Relaxed surfaces of GeZn2Te4 (I-4)

Miller indices refer to the conventional cell with roughly a = 5.9 Å, c = 11.8 Å. A slab's termination, or an adsorbate's site, needn't be the most stable one. Unless it was free, the lattice is the bulk crystal's, which may come from another functional.

A (100) slab (4 Ge, 16 Te and 8 Zn atoms), relaxed in r2SCAN+rVV10:
28
Lattice="5.8344 0 0 0 11.6669 0 0 0 26.268" pbc="T T F"
Te 3.779 9.781 7.052
Te 1.879 7.723 7.158
Ge 3.397 5.695 8.452
Zn 5.712 8.701 8.654
Zn 3.167 11.194 9.137
Te 1.389 4.445 9.811
Te 4.511 1.556 9.953
Te 4.229 7.397 10.313
Te 1.311 10.041 10.417
Zn 2.874 3.076 11.465
Zn 0.132 5.914 11.575
Ge 5.76 0.111 11.751
Te 1.58 7.563 13.104
Te 4.22 10.163 13.095
Te 1.338 1.729 13.164
Te 4.531 4.33 13.173
Ge 2.991 5.945 14.516
Zn 2.785 0.08 14.693
Zn 0.043 8.91 14.803
Te 1.607 4.208 15.851
Te 4.522 1.563 15.955
Te 4.241 7.389 16.315
Te 1.528 10.279 16.457
Zn 5.585 5.36 17.131
Zn 3.039 2.868 17.614
Ge 5.355 11.529 17.816
Te 1.038 1.889 19.11
Te 4.973 3.947 19.216

A (001) slab (6 Ge, 24 Te and 12 Zn atoms), relaxed in r2SCAN+rVV10 with the first 24 atoms held:
42
Lattice="5.8344 0 0 0 11.6688 0 0 0 31.7604" pbc="T T F"
Te 4.206 1.348 11.635
Te 1.628 4.487 11.635
Te 4.206 7.182 11.635
Te 1.628 10.321 11.635
Zn 0 2.917 12.963
Zn 0 8.752 12.963
Te 1.569 1.289 14.292
Te 4.265 4.545 14.292
Te 1.569 7.123 14.292
Te 4.265 10.38 14.292
Ge 0 0 15.88
Zn 2.917 2.917 15.88
Ge 0 5.834 15.88
Zn 2.917 8.752 15.88
Te 4.545 1.569 17.468
Te 1.289 4.265 17.468
Te 4.545 7.404 17.468
Te 1.289 10.099 17.468
Zn 2.917 0 18.797
Zn 2.917 5.834 18.797
Te 1.348 1.628 20.125
Te 4.487 4.206 20.125
Te 1.348 7.463 20.125
Te 4.487 10.041 20.125
Zn 2.917 -0.001 8.295
Te 4.391 4.337 8.349
Te 1.442 7.33 8.348
Te 1.214 1.767 8.396
Te 4.621 9.899 8.398
Ge 2.99 3.031 9.996
Zn 0 5.834 9.964
Ge 2.842 8.635 9.996
Zn 0 0 10.062
Zn 5.742 0.14 21.729
Zn 0.093 5.694 21.729
Ge 2.917 8.751 21.727
Ge 2.917 2.918 21.823
Te 4.306 1.456 23.411
Te 1.529 4.378 23.412
Te 4.086 7.015 23.365
Te 1.749 10.488 23.365
Zn 0 8.752 23.459

A (100) slab (6 Ge, 24 Te and 12 Zn atoms), relaxed in r2SCAN+rVV10 with the first 18 atoms held:
42
Lattice="5.8344 0 0 0 11.6669 0 0 0 32.1023" pbc="T T F"
Te 1.628 7.422 13.023
Te 4.265 10.079 12.964
Te 1.289 1.588 13.245
Te 4.487 4.245 13.304
Zn 2.917 0 14.593
Ge 2.917 5.833 14.593
Zn 0 8.75 14.593
Te 4.545 1.588 15.94
Te 1.348 4.245 15.882
Te 4.206 7.422 16.162
Te 1.569 10.079 16.221
Ge 0 0 17.51
Zn 2.917 2.917 17.51
Zn 0 5.833 17.51
Te 4.265 10.079 18.799
Te 1.628 7.422 18.858
Te 1.289 1.588 19.079
Te 4.487 4.245 19.138
Te 3.822 9.657 7.043
Te 1.915 7.601 7.142
Ge 3.38 5.54 8.474
Zn 5.748 8.553 8.637
Zn 3.218 11.104 9.112
Te 1.388 4.296 9.871
Te 4.487 1.505 9.97
Te 4.257 7.26 10.295
Te 1.346 9.945 10.364
Zn 2.86 2.979 11.59
Zn 0.101 5.764 11.622
Ge 5.811 0.032 11.676
Ge 2.94 5.865 20.426
Zn 0.057 8.812 20.513
Zn 2.816 11.597 20.481
Te 1.571 4.111 21.739
Te 4.495 1.427 21.807
Te 4.264 7.338 22.132
Te 1.529 10.13 22.232
Zn 5.533 5.271 22.991
Zn 3.003 2.719 23.465
Ge 5.371 11.373 23.629
Te 1.002 1.768 24.96
Te 4.93 3.824 25.059
